Relaxed point defects in Mg3Ge3Ga10P16 (P-43n)

Each is one defect in a periodic cell, named by the atoms that it adds and removes. Nearby atoms may have rearranged, and its site needn't be the most stable one. Unless it was free, the lattice is the bulk crystal's, which may come from another functional.

One P vacancy (Ga20Ge6Mg6P31, charge +3), relaxed in r2SCAN:
63
Lattice="11.0203 0 0 0 11.0203 0 0 0 11.0203" pbc="T T T"
Ge 2.75 5.533 0.023
Mg 5.472 8.283 0.022
Ga 8.264 11.012 -0.001
P 9.502 4.145 1.311
P 1.434 6.931 1.301
P 9.622 9.592 1.327
P 6.943 1.291 1.436
P 4.134 4.237 1.396
P 6.937 6.841 1.428
P 4.005 9.785 1.5
Ga 8.214 2.766 2.74
Mg 10.997 5.538 2.748
Ge 5.528 0.028 2.751
Ga 5.555 5.542 2.803
Ga 2.731 8.219 2.763
Ga 8.244 8.247 2.779
Ga 10.741 10.715 2.982
Ga 3.082 3.098 3.083
P 9.795 1.504 3.994
P 4.234 1.412 4.119
P 6.894 4.137 4.148
P 4.137 6.887 4.128
P 1.305 9.518 4.134
P 6.8 9.609 4.057
P 1.4 4.13 4.244
P 9.581 6.953 4.235
Mg 8.303 0.021 5.453
Ge 0.024 2.752 5.536
Ga 2.807 5.545 5.545
Ga 8.237 5.511 5.531
Ga 5.524 8.233 5.496
Mg 2.758 10.994 5.529
Ga 5.533 2.809 5.553
Ge 10.993 8.229 5.572
P 9.6 4.055 6.8
P 1.429 6.933 6.837
P 1.3 1.424 6.931
P 6.838 1.419 6.922
P 4.135 4.14 6.907
P 6.887 6.892 6.878
P 4.235 9.573 6.941
P 9.702 9.589 6.938
Ga 2.763 2.724 8.222
Ga 8.233 2.779 8.238
Ga 5.511 5.537 8.235
Ga 2.783 8.239 8.238
Ge 5.572 10.981 8.216
Ga 11.01 0.004 8.261
Mg 0.027 5.458 8.277
Ga 8.26 8.256 8.26
P 4.145 1.292 9.508
P 9.602 1.347 9.61
P 6.936 4.229 9.578
P 4.058 6.803 9.604
P 1.341 9.608 9.594
P 6.939 9.702 9.587
P 9.591 6.927 9.7
P 1.499 4.005 9.778
Ga 10.707 3.004 10.743
Ga 3.003 10.722 10.703
Mg 5.544 2.73 10.995
Ge 8.214 5.567 10.986
Ga 0.012 8.25 11.006

One P vacancy (Ga20Ge6Mg6P31, charge -3), loosely relaxed in r2SCAN:
63
Lattice="11.0203 0 0 0 11.0203 0 0 0 11.0203" pbc="T T T"
Ga 2.706 0.035 0.018
Ga 8.243 0.041 0.029
Ge 2.996 5.264 0.027
Ge 8.24 5.542 0.014
Ga 0.044 8.26 0.02
Mg 5.186 3.238 0.432
P 1.534 6.836 1.207
P 9.571 4.075 1.285
P 1.387 1.406 1.394
P 6.851 1.382 1.422
P 4.078 9.719 1.443
P 9.648 9.664 1.356
P 6.968 6.82 1.464
Ga 5.545 5.081 2.476
Ga 2.949 3.083 2.566
Ga 0.026 0.01 2.705
Mg 0.08 5.476 2.719
Ga 2.776 8.158 2.719
Ga 8.291 8.27 2.742
Ge 5.495 0.028 2.766
Ga 8.264 2.74 2.784
P 4.206 1.464 4.046
P 4.208 6.723 3.989
P 1.325 9.547 4.037
P 9.744 1.43 4.098
P 6.805 9.583 4.052
P 1.45 4.005 4.202
P 6.948 4.117 4.198
P 9.62 6.926 4.197
Ga 2.79 5.491 5.444
Ga 5.487 8.172 5.432
Mg 2.756 0.032 5.451
Mg 8.251 0.003 5.51
Ga 5.518 2.767 5.508
Ga 8.268 5.494 5.546
Ge 0.013 8.263 5.484
Ge 10.999 2.796 5.563
P 1.454 6.967 6.771
P 1.276 1.408 6.939
P 9.54 4.049 6.911
P 4.123 4.122 6.882
P 6.885 6.884 6.872
P 9.72 9.568 6.928
P 4.233 9.654 6.914
P 6.798 1.429 6.991
Mg 0.023 5.524 8.244
Ga 5.468 5.553 8.241
Ga 2.771 8.321 8.207
Ge 5.48 0.057 8.33
Ga 2.715 2.745 8.283
Ga 8.245 8.271 8.269
Ga 10.998 11.018 8.313
Ga 8.163 2.795 8.364
P 3.999 6.852 9.521
P 1.381 9.647 9.639
P 6.914 9.726 9.602
P 4.097 1.414 9.695
P 9.604 1.378 9.651
P 1.398 4.084 9.689
P 6.821 4.234 9.7
P 9.582 6.939 9.713
Ga 0.011 2.71 11.005
Mg 5.482 8.202 11.01

One P vacancy (Ga20Ge6Mg6P31, charge +1), loosely relaxed in r2SCAN:
63
Lattice="11.0203 0 0 0 11.0203 0 0 0 11.0203" pbc="T T T"
Mg 5.319 2.937 0.074
Ge 2.994 5.317 0.091
P 1.544 6.851 1.244
P 1.346 1.345 1.338
P 9.578 4.078 1.29
P 9.642 9.632 1.334
P 6.873 1.356 1.393
P 6.97 6.841 1.375
P 4.079 9.718 1.427
Ga 8.271 2.733 2.718
Mg 0.023 5.532 2.701
Ga 2.731 8.242 2.71
Ge 5.516 11.01 2.712
Ga 10.986 10.985 2.722
Ga 8.281 8.295 2.753
Ga 2.516 2.489 2.976
Ga 5.741 5.715 2.967
P 4.251 1.44 4.051
P 9.714 1.434 4.064
P 6.918 4.104 4.137
P 4.107 6.884 4.13
P 1.299 9.569 4.051
P 6.801 9.602 4.052
P 1.394 4.086 4.236
P 9.604 6.954 4.185
Ge 10.97 2.749 5.527
Ga 5.499 2.814 5.54
Ga 2.794 5.495 5.538
Ga 8.262 5.544 5.517
Ga 5.513 8.262 5.516
Ge 11.019 8.274 5.49
Mg 2.744 11.001 5.499
Mg 8.262 11.019 5.507
P 9.573 4.084 6.834
P 1.431 6.965 6.779
P 1.282 1.435 6.914
P 6.802 1.442 6.944
P 4.129 4.131 6.902
P 6.895 6.901 6.869
P 9.724 9.576 6.92
P 4.214 9.616 6.972
Ga 5.509 5.55 8.225
Ge 5.515 0.039 8.286
Ga 2.71 2.755 8.263
Ga 8.227 2.766 8.291
Mg 0.041 5.522 8.268
Ga 2.745 8.256 8.264
Ga 8.27 8.277 8.253
Ga 11.009 11.017 8.28
P 4.057 1.336 9.594
P 9.648 1.393 9.622
P 6.9 4.234 9.62
P 4.054 6.787 9.573
P 1.372 9.641 9.625
P 6.946 9.743 9.564
P 1.468 4.097 9.741
P 9.575 6.932 9.708
Ga 8.285 0.035 10.992
Ga 11.018 2.755 10.982
Ge 8.28 5.496 11.001
Ga 0.05 8.24 11.006
Mg 5.486 8.271 10.954
Ga 2.734 10.999 10.994

One P vacancy (Ga20Ge6Mg6P31, charge -1), relaxed in r2SCAN:
63
Lattice="11.0203 0 0 0 11.0203 0 0 0 11.0203" pbc="T T T"
Ga 2.727 0.042 0.01
Ga 8.259 0.043 0.013
Ge 8.215 5.507 0.015
Ga 0.051 8.249 0.01
Mg 5.135 3.146 0.252
P 1.584 6.816 1.167
P 9.573 4.084 1.285
P 6.833 1.397 1.395
P 1.495 1.497 1.418
P 9.635 9.643 1.365
P 4.084 9.722 1.431
P 6.813 6.667 1.472
Ga 0.047 0.03 2.705
Ge 5.517 0.008 2.74
Ga 8.255 2.744 2.739
Mg 0.086 5.507 2.677
Ga 2.755 8.187 2.685
Ga 8.214 8.208 2.734
Ga 3.068 2.934 2.818
Ga 5.318 5.187 2.824
P 1.309 9.538 4.02
P 6.813 9.587 4.044
P 4.263 1.382 4.134
P 9.739 1.441 4.059
P 4.127 6.832 4.109
P 1.472 4.078 4.208
P 6.909 4.074 4.183
P 9.609 6.914 4.156
Ge 0.003 2.763 5.499
Ga 2.771 5.526 5.543
Ga 8.249 5.511 5.495
Ga 5.506 8.232 5.486
Ge 10.999 8.27 5.465
Mg 2.728 10.988 5.473
Mg 8.274 11.017 5.496
Ga 5.544 2.743 5.575
P 9.565 4.057 6.813
P 1.408 7.001 6.794
P 1.285 1.413 6.907
P 4.138 4.124 6.892
P 6.907 6.892 6.859
P 9.719 9.573 6.932
P 4.239 9.659 6.939
P 6.842 1.407 7.007
Mg 10.989 5.545 8.234
Ga 5.504 5.554 8.216
Ga 2.75 8.341 8.215
Ge 5.505 0.046 8.335
Ga 10.999 0.011 8.302
Ga 2.71 2.754 8.252
Ga 8.235 2.773 8.338
Ga 8.252 8.277 8.273
P 4.022 6.858 9.471
P 4.078 1.393 9.64
P 1.407 4.122 9.642
P 1.376 9.67 9.648
P 6.924 9.72 9.616
P 9.657 1.397 9.679
P 6.856 4.217 9.655
P 9.548 6.938 9.744
Ge 3.043 5.294 10.932
Ga 0.062 2.769 11.012
Mg 5.471 8.195 11

One P vacancy (Ga20Ge6Mg6P31, charge +2, atomic moments summing to 0.4 μB), relaxed in r2SCAN:
63
Lattice="11.0203 0 0 0 11.0203 0 0 0 11.0203" pbc="T T T"
Ge 2.748 5.52 0.013
Mg 5.493 8.263 0.015
Ga 11.018 8.264 0
P 9.532 4.118 1.314
P 1.441 6.936 1.299
P 9.635 9.626 1.341
P 6.95 1.294 1.441
P 4.106 4.223 1.403
P 6.952 6.823 1.434
P 4.037 9.757 1.487
Ge 5.525 0.026 2.754
Ga 8.234 2.771 2.755
Ga 5.534 5.53 2.802
Mg 11.004 5.531 2.75
Ga 2.728 8.239 2.774
Ga 8.26 8.266 2.77
Ga 10.901 10.911 2.809
Ga 2.95 2.976 2.97
P 9.758 1.485 4.035
P 4.223 1.416 4.102
P 6.886 4.139 4.145
P 4.129 6.885 4.132
P 1.294 9.569 4.094
P 6.796 9.602 4.058
P 1.399 4.115 4.244
P 9.581 6.957 4.227
Mg 8.294 0.005 5.466
Ge 0.003 2.757 5.525
Ga 5.522 2.806 5.539
Ga 2.799 5.533 5.54
Ga 8.235 5.512 5.525
Ga 5.516 8.232 5.5
Ge 10.995 8.262 5.534
Mg 2.756 10.996 5.522
P 9.59 4.057 6.807
P 1.419 6.95 6.816
P 1.293 1.432 6.928
P 6.824 1.417 6.935
P 4.135 4.138 6.902
P 6.886 6.891 6.88
P 4.225 9.574 6.949
P 9.706 9.585 6.941
Ga 2.752 2.738 8.232
Ga 5.514 5.527 8.236
Ga 2.773 8.238 8.244
Ge 5.551 10.987 8.234
Ga 11.008 0.006 8.267
Ga 8.248 2.766 8.257
Mg 0.009 5.472 8.273
Ga 8.261 8.255 8.263
P 4.124 1.303 9.527
P 9.625 1.353 9.63
P 6.945 4.223 9.583
P 4.06 6.799 9.6
P 1.338 9.611 9.605
P 6.937 9.705 9.586
P 9.587 6.929 9.711
P 1.473 4.027 9.759
Ga 2.955 10.763 10.76
Ga 10.845 2.864 10.892
Mg 5.541 2.737 11.006
Ge 8.239 5.539 11
Ga 8.275 11.011 11.015

One P vacancy (Ga20Ge6Mg6P31, charge -2, atomic moments summing to 0.5 μB), loosely relaxed in r2SCAN:
63
Lattice="11.0203 0 0 0 11.0203 0 0 0 11.0203" pbc="T T T"
Ga 2.721 0.04 0.002
Ga 8.249 0.043 0.03
Ge 8.233 5.525 0.006
Ga 0.054 8.253 0.008
Mg 5.139 3.224 0.401
P 1.551 6.832 1.208
P 9.564 4.079 1.289
P 1.428 1.439 1.397
P 6.837 1.392 1.417
P 9.648 9.647 1.358
P 4.088 9.729 1.428
P 6.908 6.755 1.457
Ga 5.431 5.14 2.627
Ga 0.041 0.011 2.705
Ga 3.003 2.935 2.701
Mg 0.068 5.492 2.705
Ga 2.779 8.181 2.701
Ga 8.252 8.241 2.737
Ge 5.508 0.012 2.761
Ga 8.259 2.74 2.769
P 4.167 6.762 4.04
P 1.322 9.536 4.03
P 4.233 1.407 4.109
P 9.747 1.429 4.076
P 6.817 9.589 4.056
P 1.47 4.042 4.192
P 6.925 4.097 4.19
P 9.61 6.925 4.183
Mg 8.266 0.005 5.508
Ga 5.536 2.755 5.545
Ge 11.017 2.776 5.523
Ga 2.788 5.5 5.493
Ga 8.256 5.502 5.518
Ga 5.494 8.198 5.451
Ge 11.013 8.271 5.473
Mg 2.737 11.005 5.474
P 1.437 6.987 6.767
P 1.283 1.412 6.922
P 4.136 4.118 6.889
P 9.563 4.062 6.858
P 6.898 6.892 6.861
P 4.234 9.645 6.936
P 9.717 9.571 6.929
P 6.82 1.416 7.004
Mg 0.004 5.545 8.231
Ga 5.497 5.547 8.224
Ga 2.754 8.325 8.214
Ga 10.988 0.014 8.301
Ge 5.489 0.054 8.337
Ga 2.713 2.752 8.268
Ga 8.199 2.79 8.348
Ga 8.245 8.278 8.269
P 4.028 6.855 9.489
P 1.373 9.671 9.633
P 6.923 9.729 9.608
P 4.094 1.42 9.676
P 9.623 1.39 9.667
P 1.391 4.099 9.66
P 6.832 4.219 9.689
P 9.568 6.942 9.72
Ga 0.027 2.743 11.009
Ge 2.992 5.306 10.972
Mg 5.484 8.205 11.001

One Mg vacancy (Ga20Ge6Mg5P32, charge -2), relaxed in r2SCAN:
63
Lattice="11.0203 0 0 0 11.0203 0 0 0 11.0203" pbc="T T T"
Ga 2.727 0.001 0
Ga 0.01 8.302 0.002
Mg 5.497 8.269 -0.001
P 9.58 4.073 1.283
P 1.453 6.952 1.306
P 6.944 1.29 1.444
P 1.381 1.366 1.396
P 4.064 4.207 1.436
P 6.949 6.811 1.433
P 9.655 9.645 1.387
P 4.079 9.733 1.46
Ge 5.459 0.058 2.802
Ga 2.799 2.704 2.808
Ga 8.262 2.754 2.76
Mg 0.009 5.503 2.75
Ga 5.491 5.523 2.797
Ga 2.701 8.337 2.82
Ga 8.255 8.282 2.771
Ga 0.046 10.976 2.783
P 9.738 1.447 4.076
P 6.867 4.123 4.135
P 4.121 6.911 4.142
P 6.777 9.603 4.071
P 4.085 1.302 4.184
P 1.433 4.061 4.214
P 9.588 6.949 4.212
P 1.398 9.704 4.224
Ge 0.055 2.702 5.541
Ga 5.451 2.721 5.463
Ga 2.784 5.51 5.514
Ga 8.226 5.502 5.512
Ge 0.032 8.304 5.459
Mg 8.274 11.014 5.502
Ga 5.442 8.302 5.558
P 1.45 1.282 6.757
P 9.602 4.046 6.794
P 1.429 6.972 6.797
P 6.787 1.414 6.95
P 4.136 4.113 6.877
P 6.873 6.899 6.878
P 9.738 9.565 6.931
P 4.094 9.732 6.853
Ga 0.073 0.025 8.215
Ga 2.722 2.673 8.189
Ga 8.267 2.737 8.249
Mg 0.018 5.496 8.244
Ga 5.499 5.509 8.224
Ga 2.799 8.32 8.212
Ge 5.472 10.972 8.234
Ga 8.264 8.271 8.258
P 4.086 1.289 9.568
P 9.678 1.363 9.609
P 6.954 4.212 9.58
P 4.056 6.81 9.577
P 1.382 9.642 9.63
P 6.943 9.726 9.582
P 1.458 4.049 9.698
P 9.587 6.935 9.717
Ga 8.316 0.006 11.013
Ga 0.018 2.708 11.014
Mg 5.511 2.744 11.015
Ge 2.747 5.503 11.016
Ge 8.262 5.514 11.017

One Mg vacancy (Ga20Ge6Mg5P32, charge -1, atomic moments summing to 0.5 μB), relaxed in r2SCAN:
63
Lattice="11.0203 0 0 0 11.0203 0 0 0 11.0203" pbc="T T T"
Ga 2.732 0.003 0.003
Ga 0.011 2.713 0.001
Mg 5.494 8.274 0.004
P 9.574 4.071 1.286
P 1.448 6.956 1.307
P 6.934 1.293 1.447
P 1.378 1.359 1.397
P 4.058 4.189 1.441
P 6.944 6.802 1.425
P 9.658 9.642 1.386
P 4.073 9.729 1.463
Mg 0.006 5.501 2.745
Ga 8.264 8.263 2.75
Ge 5.475 0.028 2.795
Ga 2.754 2.695 2.825
Ga 8.261 2.751 2.76
Ga 5.49 5.509 2.786
Ga 2.694 8.333 2.819
Ga 0.042 10.98 2.788
P 9.741 1.453 4.077
P 6.87 4.123 4.129
P 4.117 6.895 4.124
P 6.808 9.595 4.057
P 4.133 1.308 4.197
P 1.425 4.062 4.225
P 9.587 6.945 4.207
P 1.404 9.698 4.234
Ge 0.05 2.702 5.548
Ga 5.472 2.746 5.488
Ga 2.79 5.506 5.514
Ga 8.227 5.501 5.507
Ge 0.017 8.303 5.456
Ga 5.488 8.257 5.49
Mg 8.285 11.016 5.501
P 1.446 1.289 6.764
P 9.603 4.055 6.791
P 1.416 6.962 6.783
P 6.817 1.437 6.946
P 4.133 4.117 6.885
P 6.875 6.898 6.883
P 4.193 9.648 6.89
P 9.738 9.568 6.933
Ga 0.057 0.04 8.214
Ge 5.496 0.016 8.243
Ga 2.702 2.69 8.188
Mg 0.012 5.496 8.25
Ga 5.494 5.514 8.224
Ga 2.721 8.311 8.218
Ga 8.282 2.758 8.261
Ga 8.266 8.277 8.255
P 4.069 1.302 9.561
P 9.67 1.369 9.62
P 6.951 4.217 9.58
P 4.057 6.825 9.572
P 1.369 9.664 9.633
P 6.932 9.725 9.573
P 1.451 4.055 9.707
P 9.583 6.938 9.715
Ga 8.309 0.011 11.016
Mg 5.507 2.744 11.01
Ge 2.734 5.507 11.019
Ge 8.261 5.512 11.015
Ga 0.005 8.3 11.018

One Ga vacancy (Ga19Ge6Mg6P32, charge -3), relaxed in r2SCAN:
63
Lattice="11.0203 0 0 0 11.0203 0 0 0 11.0203" pbc="T T T"
Ga 8.284 0.024 0.015
Ga 0.045 2.645 0.034
Ge 2.833 5.509 0.029
Ge 8.261 5.494 0.017
Ga 0.004 8.298 0.008
Mg 5.492 8.278 0.014
Ga 2.638 0.043 0.066
Mg 5.387 2.813 0.149
P 9.608 4.072 1.289
P 1.452 6.943 1.285
P 6.955 6.808 1.428
P 9.622 9.628 1.373
P 6.921 1.293 1.464
P 1.417 1.438 1.453
P 4.086 9.758 1.467
P 3.889 4.202 1.573
Ga 0.012 0.046 2.648
Ga 5.459 5.476 2.716
Ga 8.268 2.762 2.759
Mg 0.163 5.377 2.789
Ga 8.292 8.226 2.762
Ga 2.759 8.279 2.76
Ge 5.486 0.043 2.868
P 4.161 1.572 3.92
P 9.742 1.464 4.086
P 1.617 3.868 4.115
P 6.87 4.142 4.127
P 4.136 6.878 4.134
P 1.287 9.614 4.068
P 6.847 9.555 4.073
P 9.658 6.891 4.179
Mg 2.813 0.122 5.4
Ga 2.726 5.439 5.435
Mg 8.283 0.009 5.498
Ga 5.463 2.719 5.456
Ge 0.056 2.847 5.469
Ga 8.248 5.495 5.494
Ga 5.501 8.238 5.505
Ge 0.016 8.261 5.486
P 9.57 4.058 6.826
P 1.441 6.943 6.78
P 1.292 1.455 6.927
P 4.14 4.129 6.87
P 6.89 6.878 6.882
P 4.198 9.638 6.916
P 9.734 9.568 6.932
P 6.802 1.427 6.955
Ga 5.495 5.502 8.237
Ga 2.742 8.291 8.222
Ga 0.011 0.012 8.291
Ge 5.482 0.029 8.276
Ga 2.756 2.763 8.273
Ga 8.23 2.761 8.283
Mg 0.022 5.49 8.255
Ga 8.26 8.264 8.266
P 4.061 1.304 9.622
P 9.628 1.38 9.627
P 6.903 4.195 9.64
P 4.061 6.849 9.553
P 1.379 9.637 9.633
P 6.928 9.737 9.578
P 9.578 6.924 9.724
P 1.454 4.088 9.751

One Ga vacancy (Ga19Ge6Mg6P32, charge -2, atomic moments summing to 0.5 μB), loosely relaxed in r2SCAN:
63
Lattice="11.0203 0 0 0 11.0203 0 0 0 11.0203" pbc="T T T"
Ga 2.661 0.015 0.029
Ga 8.275 0.024 0.013
Ga 0.053 2.691 0.047
Ge 2.834 5.509 0.045
Ge 8.269 5.508 0.014
Ga 0.001 8.295 0.013
Mg 5.403 2.829 0.109
P 9.6 4.08 1.305
P 1.451 6.938 1.294
P 1.421 1.385 1.423
P 6.961 6.815 1.426
P 9.624 9.64 1.369
P 4.082 9.737 1.446
P 6.92 1.32 1.452
P 3.921 4.189 1.565
Ga 0.005 0.033 2.669
Ga 5.459 5.498 2.705
Ge 5.489 0.032 2.796
Ga 8.271 2.763 2.77
Mg 0.176 5.369 2.803
Ga 8.288 8.241 2.754
Ga 2.76 8.269 2.759
P 4.153 1.483 4.04
P 9.746 1.461 4.088
P 1.674 3.82 4.102
P 6.873 4.17 4.11
P 4.139 6.883 4.135
P 1.265 9.583 4.062
P 6.825 9.58 4.071
P 9.646 6.893 4.175
Ga 2.728 5.446 5.425
Mg 2.714 0.049 5.469
Mg 8.282 0.014 5.496
Ge 0.064 2.841 5.466
Ga 5.477 2.806 5.467
Ga 8.251 5.502 5.502
Ge 0 8.248 5.495
Ga 5.496 8.244 5.502
P 9.585 4.063 6.819
P 1.436 6.934 6.774
P 6.79 1.436 6.935
P 4.132 4.149 6.882
P 6.889 6.887 6.875
P 4.203 9.631 6.925
P 9.724 9.57 6.932
P 1.271 1.464 6.953
Ga 5.504 5.52 8.241
Ga 2.738 8.277 8.222
Ge 5.482 0.037 8.271
Ga 11.011 0.009 8.3
Ga 2.754 2.767 8.274
Ga 8.241 2.77 8.273
Mg 0.026 5.49 8.262
Ga 8.258 8.266 8.265
P 4.062 1.31 9.612
P 9.631 1.388 9.649
P 6.923 4.206 9.626
P 4.06 6.845 9.563
P 1.369 9.628 9.623
P 6.929 9.745 9.567
P 9.584 6.93 9.719
P 1.468 4.095 9.762
Mg 5.508 8.273 11.019

One Ge vacancy (Ga20Ge5Mg6P32, charge -4), relaxed in r2SCAN:
63
Lattice="11.0203 0 0 0 11.0203 0 0 0 11.0203" pbc="T T T"
Ge 8.26 5.507 0.002
Ga 8.255 11.013 0.014
Mg 5.364 2.909 0.086
Ga 0.095 8.244 0.11
P 1.634 6.847 1.104
P 9.604 4.064 1.27
P 6.898 1.345 1.409
P 1.388 1.389 1.379
P 3.92 4.387 1.426
P 6.923 6.778 1.441
P 9.632 9.649 1.369
P 4.079 9.698 1.439
Mg 0.163 5.564 2.589
Ga 0.011 0.004 2.711
Ge 5.502 0.004 2.729
Ga 2.868 2.806 2.709
Ga 8.264 2.777 2.738
Ga 2.648 8.183 2.677
Ga 8.269 8.238 2.729
Ga 5.466 5.389 2.781
P 6.81 9.587 4.047
P 4.228 1.403 4.091
P 9.719 1.454 4.075
P 4.14 6.893 4.115
P 9.647 6.903 4.146
P 1.291 9.581 4.084
P 1.443 4.063 4.198
P 6.921 4.122 4.183
Ga 5.484 2.797 5.541
Ge 11.019 2.782 5.512
Ga 2.792 5.521 5.512
Ga 8.287 5.516 5.512
Ge 0.008 8.236 5.492
Ga 5.503 8.232 5.504
Mg 2.748 11.013 5.498
Mg 8.266 11.016 5.512
P 1.436 6.968 6.828
P 1.283 1.429 6.907
P 4.11 4.135 6.918
P 9.624 4.099 6.855
P 6.926 6.891 6.858
P 4.236 9.636 6.93
P 9.727 9.554 6.937
P 6.805 1.433 6.979
Ge 5.496 0.01 8.31
Ga 2.616 2.825 8.338
Ga 8.243 2.793 8.297
Ga 5.426 5.662 8.263
Ga 2.876 8.229 8.304
Ga 8.273 8.244 8.288
Ga 0.001 11.017 8.296
Mg 0.137 5.436 8.389
P 4.067 1.34 9.586
P 9.591 1.342 9.635
P 6.898 4.258 9.586
P 3.903 6.68 9.634
P 1.381 9.63 9.618
P 6.908 9.683 9.614
P 9.61 6.938 9.748
P 1.548 4.12 9.896
Ga 0.047 2.727 10.903
Mg 5.386 8.124 10.942
Ga 2.721 11.018 11.011

One Ge vacancy (Ga20Ge5Mg6P32, charge -3, atomic moments summing to 0.5 μB), relaxed in r2SCAN:
63
Lattice="11.0203 0 0 0 11.0203 0 0 0 11.0203" pbc="T T T"
Ga 8.269 0.007 0.024
Ge 8.256 5.515 0
Mg 5.383 2.887 0.107
Ga 0.086 8.256 0.117
P 1.64 6.861 1.094
P 9.615 4.096 1.281
P 6.913 1.341 1.427
P 1.411 1.395 1.393
P 3.902 4.353 1.416
P 6.917 6.771 1.444
P 4.074 9.703 1.446
P 9.629 9.653 1.375
Mg 0.169 5.593 2.607
Ga 0.006 0.011 2.711
Ga 2.883 2.787 2.738
Ga 8.28 2.781 2.741
Ga 2.646 8.188 2.685
Ga 8.257 8.243 2.735
Ge 5.508 11.018 2.738
Ga 5.445 5.389 2.767
P 4.235 1.381 4.109
P 9.73 1.461 4.08
P 4.132 6.887 4.109
P 1.286 9.588 4.081
P 6.804 9.581 4.059
P 1.442 4.06 4.188
P 6.922 4.131 4.163
P 9.633 6.914 4.156
Ge 0.004 2.792 5.515
Ga 5.52 2.778 5.519
Ga 2.792 5.508 5.495
Ga 8.272 5.521 5.516
Ga 5.492 8.221 5.505
Ge 11.012 8.258 5.487
Mg 2.754 10.989 5.513
Mg 8.27 11.017 5.505
P 1.433 6.975 6.792
P 1.283 1.423 6.907
P 4.137 4.119 6.88
P 9.604 4.088 6.854
P 6.903 6.887 6.878
P 9.719 9.566 6.947
P 6.817 1.423 6.987
P 4.233 9.605 6.959
Ga 0.001 0.004 8.305
Ge 5.5 0.003 8.311
Ga 2.706 2.771 8.269
Ga 8.244 2.788 8.311
Mg 0.074 5.517 8.323
Ga 5.421 5.603 8.256
Ga 2.809 8.229 8.296
Ga 8.262 8.25 8.291
P 4.083 1.333 9.594
P 6.896 4.246 9.6
P 3.867 6.66 9.624
P 1.371 9.638 9.634
P 6.904 9.684 9.624
P 9.635 1.381 9.657
P 1.543 4.128 9.726
P 9.596 6.957 9.759
Ga 0.094 2.774 10.977
Mg 5.37 8.115 10.982
Ga 2.725 11.018 11.014

One interstitial P atom (Ga20Ge6Mg6P33, charge +1), loosely relaxed in r2SCAN:
65
Lattice="11.0203 0 0 0 11.0203 0 0 0 11.0203" pbc="T T T"
Mg 5.471 8.336 0.018
P 1.555 1.818 1.187
P 9.571 4.162 1.226
P 9.47 9.428 1.228
P 4.2 4.355 1.339
P 1.462 6.928 1.255
P 6.956 1.302 1.416
P 6.909 6.828 1.404
P 4.016 9.785 1.48
Ga 8.284 2.805 2.652
Ga 2.941 3.019 2.718
Mg 0.02 5.521 2.733
Ge 5.516 0.034 2.752
Ga 5.573 5.537 2.783
Ga 2.795 8.18 2.751
Ga 8.182 8.18 2.782
Ga 10.846 10.138 2.807
P 0.884 1.041 3.065
P 9.938 1.572 3.947
P 4.232 1.496 4.017
P 6.919 4.111 4.103
P 4.185 6.872 4.142
P 6.813 9.62 4.061
P 1.475 4.159 4.228
P 9.554 6.876 4.226
P 1.268 9.202 4.271
Mg 2.6 0.084 5.286
Mg 8.422 10.991 5.401
Ga 5.555 2.771 5.482
Ga 8.182 5.498 5.511
Ga 5.484 8.292 5.514
Ge 0.029 2.883 5.58
Ga 2.845 5.526 5.558
Ge 10.982 8.007 5.68
P 9.546 4.099 6.825
P 4.128 9.687 6.847
P 6.868 1.384 6.868
P 1.293 1.467 6.924
P 4.209 4.122 6.872
P 6.865 6.924 6.857
P 9.748 9.535 6.939
P 1.479 6.846 6.953
Ga 8.239 2.737 8.237
Ga 2.802 2.758 8.214
Ga 5.524 5.545 8.219
Ga 8.231 8.288 8.247
Ge 5.504 11.017 8.184
Ga 0.006 0.004 8.273
Mg 10.996 5.453 8.294
Ga 2.779 8.333 8.255
P 4.12 1.312 9.527
P 6.952 4.227 9.549
P 6.905 9.744 9.544
P 9.649 1.393 9.614
P 4.107 6.873 9.555
P 1.515 4.113 9.655
P 9.552 6.928 9.661
P 1.371 9.682 9.653
Ga 10.967 2.872 10.883
Ga 0.023 8.224 10.93
Ga 8.266 0.036 10.963
Ga 2.729 0.069 11.001
Mg 5.539 2.761 10.976
Ge 2.796 5.569 10.953
Ge 8.218 5.556 10.98

One interstitial P atom (Ga20Ge6Mg6P33, charge -1), loosely relaxed in r2SCAN:
65
Lattice="11.0203 0 0 0 11.0203 0 0 0 11.0203" pbc="T T T"
Mg 5.488 2.681 0.001
Ga 2.688 10.979 0.035
Mg 5.569 8.568 0.119
P 5.969 0.222 1.021
P 7.5 1.72 1.043
P 9.637 4.159 1.243
P 1.331 6.823 1.243
P 9.624 9.645 1.348
P 1.354 1.384 1.383
P 4.065 4.187 1.431
P 6.902 6.846 1.413
P 3.753 9.533 1.568
Ga 8.177 8.328 2.739
Ga 10.991 11.008 2.713
Ga 2.701 2.781 2.768
Ga 8.401 2.856 2.795
Ga 5.488 5.518 2.769
Mg 10.961 5.522 2.796
Ga 2.535 8.059 2.795
Ge 5.111 10.819 2.98
P 9.723 1.439 4.099
P 6.885 4.139 4.107
P 4.068 6.824 4.145
P 1.235 9.529 4.082
P 6.701 9.568 4.14
P 4.102 1.499 4.165
P 1.38 4.091 4.236
P 9.529 6.996 4.211
Mg 8.218 0.001 5.495
Ge 11.013 2.738 5.528
Ga 5.509 2.82 5.522
Ga 8.211 5.515 5.491
Ga 5.457 8.176 5.534
Ge 10.975 8.267 5.525
Mg 2.735 10.95 5.491
Ga 2.76 5.476 5.558
P 9.575 4.083 6.783
P 1.41 6.957 6.818
P 1.347 1.434 6.869
P 6.786 1.45 6.944
P 4.145 4.155 6.921
P 6.866 6.866 6.872
P 9.72 9.601 6.911
P 4.197 9.568 6.964
Ga 2.775 2.712 8.223
Ga 8.258 8.265 8.183
Ga 0.079 11.015 8.201
Ge 5.507 -0.001 8.253
Ga 8.255 2.784 8.255
Mg 11.013 5.494 8.264
Ga 5.506 5.563 8.274
Ga 2.75 8.251 8.301
P 9.807 1.438 9.473
P 7.032 9.753 9.477
P 4.042 1.262 9.569
P 6.903 4.217 9.587
P 1.341 9.628 9.634
P 1.499 4.085 9.676
P 4.121 6.895 9.674
P 9.528 6.936 9.68
Ga 8.534 0.046 10.825
Ga 0.043 2.764 10.984
Ge 2.784 5.506 11.005
Ge 8.215 5.53 11.01
Ga 10.974 8.266 10.996
